Relaxed structures from a DFT study of gaseous TiF4(py); name: tetrafluoro(pyridine)titanium

They can include metastable forms and fragments. An ion may have rearranged or come apart. Learned potentials proposed many of the starting structures.

The neutral form of TiF4(py) (5 C, 4 F, 5 H, 1 N and 1 Ti atoms, singlet), relaxed in ωB97X-D3(BJ):
16
pbc="F F F"
Ti 0.251 -1.311 -2.239
F -0.585 -2.539 -1.288
F -0.76 0.009 -2.847
F 0.414 -2.208 -3.75
F 1.983 -1.064 -1.937
C -1.101 0.445 0.025
C -1.319 1.11 1.227
C -0.267 1.207 2.137
C 0.961 0.635 1.809
C 1.09 -0.012 0.583
N 0.079 -0.105 -0.286
H -1.89 0.349 -0.724
H -2.298 1.544 1.438
H -0.403 1.724 3.091
H 1.815 0.688 2.488
H 2.031 -0.472 0.273

The cation of TiF4(py) (5 C, 4 F, 5 H, 1 N and 1 Ti atoms, charge +1, doublet), relaxed in ωB97X-D3(BJ):
16
pbc="F F F"
Ti 1.149 -2.179 -2.521
F 2.019 -1.301 -1.263
F 1.33 -3.883 -2.299
F 1.674 -1.67 -4.086
F -0.519 -1.688 -2.242
C -1.278 0.275 0.028
C -1.813 1.109 1.019
C -0.95 1.675 1.962
C 0.424 1.419 1.929
C 0.931 0.583 0.926
N 0.019 0.121 0.109
H -1.836 -0.232 -0.767
H -2.89 1.293 1.025
H -1.357 2.327 2.74
H 1.117 1.848 2.657
H 1.98 0.302 0.782

The anion of TiF4(py) (5 C, 4 F, 5 H, 1 N and 1 Ti atoms, charge -1, doublet), relaxed in ωB97X-D3(BJ):
16
pbc="F F F"
Ti 2.193 -0.028 -2.931
F 0.374 0.386 -2.787
F 2.844 -1.45 -3.933
F 2.579 -0.524 -1.164
F 2.918 1.476 -3.746
C -2.259 0.436 0.735
C -1.057 0.237 0.053
C 0.062 -0.171 0.784
C -0.085 -0.358 2.16
C -1.334 -0.131 2.741
N -2.41 0.259 2.053
H -3.155 0.756 0.19
H -0.973 0.395 -1.026
H 1.018 -0.337 0.275
H 0.76 -0.676 2.778
H -1.477 -0.27 3.82

The neutral form of TiF3(py) (5 C, 3 F, 5 H, 1 N and 1 Ti atoms, doublet), relaxed in ωB97X-D3(BJ):
15
pbc="F F F"
Ti 0.846 -2.513 -0.435
F 0.387 -2.459 -2.193
F 2.42 -2.198 0.421
F -0.105 -3.785 0.462
C 0.654 0.218 0.938
C 0.235 1.516 1.205
C -0.707 2.105 0.361
C -1.192 1.374 -0.723
C -0.723 0.08 -0.922
N 0.178 -0.483 -0.103
H 1.398 -0.291 1.556
H 0.647 2.053 2.062
H -1.055 3.125 0.543
H -1.925 1.796 -1.413
H -1.058 -0.537 -1.76

The cation of TiF3(py) (5 C, 3 F, 5 H, 1 N and 1 Ti atoms, charge +1, singlet), relaxed in ωB97X-D3(BJ):
15
pbc="F F F"
Ti 0.164 -2.553 0.057
F 0.349 -3.036 -1.583
F 1.532 -2.877 1.053
F -1.332 -3.082 0.719
C 0.911 0.24 0.751
C 0.824 1.622 0.732
C -0.16 2.226 -0.054
C -1.031 1.43 -0.804
C -0.893 0.054 -0.743
N 0.062 -0.522 0.023
H 1.66 -0.287 1.346
H 1.522 2.214 1.329
H -0.249 3.316 -0.084
H -1.811 1.869 -1.43
H -1.548 -0.615 -1.31

The anion of TiF3(py) (5 C, 3 F, 5 H, 1 N and 1 Ti atoms, charge -1, triplet), relaxed in ωB97X-D3(BJ):
15
pbc="F F F"
Ti -0.003 -2.585 0.205
F 0.724 -3.214 -1.374
F 1.146 -2.898 1.661
F -1.714 -3.078 0.721
C 0.859 0.241 0.757
C 0.894 1.606 0.645
C 0 2.29 -0.233
C -0.911 1.47 -0.958
C -0.9 0.107 -0.805
N -0.022 -0.563 0.042
H 1.531 -0.301 1.43
H 1.622 2.162 1.247
H 0.011 3.377 -0.338
H -1.637 1.914 -1.647
H -1.6 -0.53 -1.354
